Relaxed crystal structures

Ca4ZnO5 (R-3m), relaxed in r2SCAN:
{"group": "R-3m", "cell": {"a": 3.326, "c": 40.165}, "sites": [["Zn", "3a", 0, 0, 0], ["Ca", "6c", 0, 0, 0.2015], ["Ca", "6c", 0, 0, 0.3956], ["O", "6c", 0, 0, 0.0971], ["O", "6c", 0, 0, 0.3048], ["O", "3b", 0, 0, 0.5]]}

Ca4ZnO5 (R-3m), relaxed in HSEsol:
{"group": "R-3m", "cell": {"a": 3.296, "c": 39.862}, "sites": [["Zn", "3a", 0, 0, 0], ["Ca", "6c", 0, 0, 0.2015], ["Ca", "6c", 0, 0, 0.3956], ["O", "6c", 0, 0, 0.0971], ["O", "6c", 0, 0, 0.3049], ["O", "3b", 0, 0, 0.5]]}
